Relaxed surfaces of Ti6CrFe5N2 (Imma)

Miller indices refer to the conventional cell with roughly a = 7.9 Å, b = 7.9 Å, c = 11.1 Å. A slab's termination, or an adsorbate's site, needn't be the most stable one. Unless it was free, the lattice is the bulk crystal's, which may come from another functional.

A (101) slab (4 Cr, 20 Fe, 8 N and 24 Ti atoms, net moment 25.9 μB), relaxed in r2SCAN with the first 21 atoms held:
56
Lattice="7.8708 0 0 -3.9354 6.8136 0 0 0 26.0689" pbc="T T F"
N 1.968 3.398 10.98
Fe 5.903 3.398 10.98
Cr 0 6.804 10.98
Cr 3.935 6.804 10.98
Fe -1.968 5.677 11.729
Ti 1.968 1.685 12.179
Ti 0.471 4.245 12.17
Ti 3.465 4.245 12.17
Fe -0.687 1.844 12.292
Fe 4.623 1.844 12.292
Fe 1.968 6.473 12.293
Ti -1.968 3.941 13.776
Ti -3.465 6.533 13.79
Ti -0.471 6.533 13.79
N 1.968 1.123 14.193
Fe 5.903 1.123 14.193
N 0 4.53 14.193
N 3.935 4.53 14.193
Ti 0.471 2.528 14.597
Ti 3.465 2.528 14.597
Ti 1.968 5.119 14.61
Ti 1.968 1.679 7.549
Ti 0.479 4.254 7.527
Ti 3.457 4.254 7.527
N -0.017 2.254 7.715
N 3.952 2.254 7.715
Fe -1.968 5.675 7.669
N 1.968 5.683 7.703
Ti 4.416 0.267 8.204
Ti 7.391 0.267 8.204
Ti 5.903 2.831 8.235
Fe 1.968 0.325 9.625
Fe -0.698 4.948 9.606
Fe 4.633 4.948 9.606
Ti 1.968 5.125 9.834
Ti 0.453 2.535 9.853
Ti 3.482 2.535 9.853
Fe 5.903 1.114 10.193
Fe 4.633 0.415 16.097
Fe 7.173 0.415 16.097
Fe 5.903 2.57 16.101
Ti 1.968 0.574 16.205
Ti -0.471 4.809 16.205
Ti 4.407 4.809 16.205
Fe 1.968 3.385 16.656
Cr 0.014 2.297 17.43
Cr 3.921 2.297 17.43
Fe 1.968 5.66 17.422
N -1.968 5.661 17.455
Fe 5.903 1.127 18.222
Ti -1.968 3.915 18.526
Ti -3.508 6.54 18.5
Ti -0.427 6.54 18.5
Fe 1.968 1.918 18.764
Fe 0.683 4.144 18.767
Fe 3.253 4.144 18.767

A (011) slab (4 Cr, 20 Fe, 8 N and 24 Ti atoms, net moment 25.3 μB), relaxed in r2SCAN with the first 21 atoms held:
56
Lattice="7.8684 0 0 3.9297 6.8169 0 0 0 26.1024" pbc="T T F"
Ti 7.379 2.547 11.477
Ti 4.414 2.55 11.495
Ti 5.892 5.121 11.477
Cr 1.962 1.134 11.902
N 5.897 1.134 11.902
N 3.927 4.542 11.902
N 7.862 4.542 11.902
Ti 9.831 3.964 12.328
Ti 8.344 6.538 12.328
Ti 11.309 6.535 12.31
Fe 3.224 1.863 13.775
Fe 8.56 1.858 13.79
Fe 5.885 6.488 13.79
Ti 5.882 1.682 13.921
Ti 4.395 4.256 13.921
Ti 7.388 4.269 13.925
Fe 9.844 5.688 14.364
N 5.893 3.405 15.115
Fe 9.827 3.405 15.115
Fe 7.858 6.814 15.115
Cr 11.792 6.814 15.115
Fe 5.912 1.92 7.313
Fe 7.181 4.149 7.294
Fe 4.616 4.163 7.313
Ti 9.799 3.919 7.594
Ti 8.289 6.532 7.594
Ti 11.381 6.576 7.616
Fe 1.957 1.131 7.86
Cr 3.969 2.293 8.618
N 9.824 5.676 8.631
Fe 7.858 2.285 8.655
Fe 5.904 5.667 8.655
Fe 5.894 3.405 9.429
Ti 5.911 0.582 9.891
Ti 3.457 4.831 9.891
Ti 8.33 4.813 9.896
Fe 0.711 0.411 10.022
Fe 3.221 0.422 10.007
Fe 1.974 2.58 10.007
Fe 1.944 1.123 15.875
Ti 4.391 2.537 16.255
Ti 7.404 2.546 16.264
Ti 5.903 5.144 16.264
Fe 5.9 0.313 16.479
Fe 3.218 4.955 16.479
Fe 8.579 4.957 16.502
Ti 0.515 0.297 17.902
Ti 3.392 0.307 17.854
Ti 1.96 2.785 17.854
N 3.897 2.252 18.388
N 7.877 2.262 18.38
N 5.894 5.694 18.38
Ti 5.895 1.733 18.583
Ti 4.445 4.242 18.583
Ti 7.339 4.24 18.592
Cr 9.842 5.687 18.609

A (100) slab (6 Cr, 30 Fe, 12 N and 36 Ti atoms, net moment 38.8 μB), relaxed in r2SCAN with the first 28 atoms held:
84
Lattice="7.8708 0 0 0 11.1228 0 0 0 25.2463" pbc="T T F"
Fe 1.968 0.488 11.286
Fe 5.903 10.635 11.286
Ti 4.406 4.16 11.51
Ti 7.4 4.16 11.51
Ti 0.471 6.963 11.51
Ti 3.465 6.963 11.51
Fe 1.968 2.781 11.992
N 5.903 2.781 11.992
N 1.968 8.342 11.992
Fe 5.903 8.342 11.992
Ti 4.406 1.401 12.474
Ti 7.4 1.401 12.474
Ti 0.471 9.721 12.474
Ti 3.465 9.721 12.474
Fe 1.968 5.074 12.697
Fe 5.903 6.049 12.697
N 0 0 13.96
N 3.935 0 13.96
Ti 1.968 0.722 13.96
Fe 0.687 3.291 13.96
Fe 3.248 3.291 13.96
Ti 5.903 3.486 13.96
Cr 0 5.561 13.96
Cr 3.935 5.561 13.96
Ti 1.968 7.637 13.96
Fe 4.623 7.832 13.96
Fe 7.184 7.832 13.96
Ti 5.903 10.401 13.96
Fe 1.968 5.039 7.383
Fe 5.903 6.084 7.383
Ti 4.36 1.439 7.8
Ti 7.446 1.439 7.8
Ti 0.425 9.684 7.8
Ti 3.51 9.684 7.8
N 5.903 2.773 7.995
Fe 1.968 2.854 8.012
Fe 5.903 8.268 8.012
N 1.968 8.35 7.995
Fe 1.968 0.495 8.641
Ti 4.448 4.171 8.56
Ti 7.358 4.171 8.56
Ti 0.512 6.951 8.56
Ti 3.423 6.951 8.56
Fe 5.903 10.628 8.641
Fe 0.707 2.294 9.982
Fe 3.229 2.294 9.982
Ti 1.968 4.84 10.022
N 0 5.561 10.018
N 3.935 5.561 10.018
Ti 5.903 6.283 10.022
Fe 4.642 8.829 9.982
Fe 7.164 8.829 9.982
Cr 0 0 10.082
Cr 3.935 0 10.082
Ti 5.903 2.033 10.078
Ti 1.968 9.089 10.078
Fe 1.968 5.066 15.234
Fe 5.903 6.057 15.234
Ti 4.4 1.404 15.421
Ti 7.406 1.404 15.421
Ti 0.465 9.719 15.421
Ti 3.47 9.719 15.421
N 5.903 2.774 15.917
N 1.968 8.349 15.917
Fe 1.968 2.749 15.952
Fe 5.903 8.374 15.952
Ti 4.383 4.15 16.421
Ti 7.423 4.15 16.421
Ti 0.448 6.973 16.421
Ti 3.488 6.973 16.421
Fe 1.968 0.453 16.693
Fe 5.903 10.67 16.693
Ti 5.903 2.063 17.773
Ti 1.968 4.958 17.806
N 0 5.561 17.766
N 3.935 5.561 17.766
Ti 5.903 6.165 17.806
Ti 1.968 9.06 17.773
Cr 0 0 17.97
Cr 3.935 0 17.97
Fe 0.728 2.3 17.952
Fe 3.207 2.3 17.952
Fe 4.663 8.822 17.952
Fe 7.143 8.822 17.952

A (010) slab (6 Cr, 30 Fe, 12 N and 36 Ti atoms, net moment 36.6 μB), relaxed in r2SCAN with the first 28 atoms held:
84
Lattice="7.873 0 0 0 11.1228 0 0 0 25.2256" pbc="T T F"
Fe 3.936 2.271 11.285
Fe 0 3.291 11.285
Ti 2.45 6.963 11.502
Ti 5.423 6.963 11.502
Ti 1.486 9.721 11.502
Ti 6.387 9.721 11.502
N 0 0 11.973
Cr 3.936 0 11.973
Cr 0 5.561 11.973
N 3.936 5.561 11.973
Ti 1.486 1.401 12.443
Ti 6.387 1.401 12.443
Ti 2.45 4.16 12.443
Ti 5.423 4.16 12.443
Fe 0 7.832 12.66
Fe 3.936 8.852 12.66
Ti 3.936 2.076 13.94
N 1.968 2.781 13.94
N 5.905 2.781 13.94
Ti 0 3.486 13.94
Fe 1.263 6.049 13.94
Fe 6.61 6.049 13.94
Ti 3.936 6.283 13.94
Fe 1.968 8.342 13.94
Fe 5.905 8.342 13.94
Ti 0 10.401 13.94
Fe 2.673 10.635 13.94
Fe 5.2 10.635 13.94
Fe 0 7.884 7.307
Fe 3.936 8.8 7.307
Ti 1.503 1.373 7.774
Ti 6.37 1.373 7.774
Ti 2.433 4.189 7.774
Ti 5.44 4.189 7.774
Cr 0 5.695 7.877
Cr 3.936 10.989 7.877
N 3.936 5.563 7.962
N 0 11.121 7.962
Ti 2.529 6.981 8.534
Ti 5.344 6.981 8.534
Ti 1.408 9.703 8.534
Ti 6.465 9.703 8.534
Fe 3.936 2.266 8.609
Fe 0 3.295 8.609
Fe 2.676 0.495 9.969
Fe 5.197 0.495 9.969
Fe 1.968 2.781 10.023
Fe 5.905 2.781 10.023
Fe 1.261 5.067 9.969
Fe 6.612 5.067 9.969
Ti 0 7.633 9.989
N 1.968 8.342 10.01
N 5.905 8.342 10.01
Ti 3.936 9.051 9.989
Ti 0 0.731 10.069
Ti 3.936 4.83 10.069
Fe 0 7.825 15.221
Fe 3.936 8.859 15.221
Ti 1.504 1.396 15.42
Ti 6.369 1.396 15.42
Ti 2.432 4.165 15.42
Ti 5.441 4.165 15.42
N 3.936 5.563 15.922
N 0 11.121 15.922
Cr 3.936 0.026 15.968
Cr 0 5.535 15.968
Ti 2.422 6.959 16.368
Ti 5.451 6.959 16.368
Ti 1.515 9.725 16.368
Ti 6.358 9.725 16.368
Fe 3.936 2.314 16.649
Fe 0 3.247 16.649
Ti 0 0.859 17.754
Ti 3.936 4.702 17.754
Ti 0 7.725 17.801
N 1.968 8.342 17.764
N 5.905 8.342 17.764
Ti 3.936 8.959 17.801
Fe 2.678 0.488 17.88
Fe 5.195 0.488 17.88
Fe 1.968 2.781 17.864
Fe 5.905 2.781 17.864
Fe 1.258 5.074 17.88
Fe 6.615 5.074 17.88
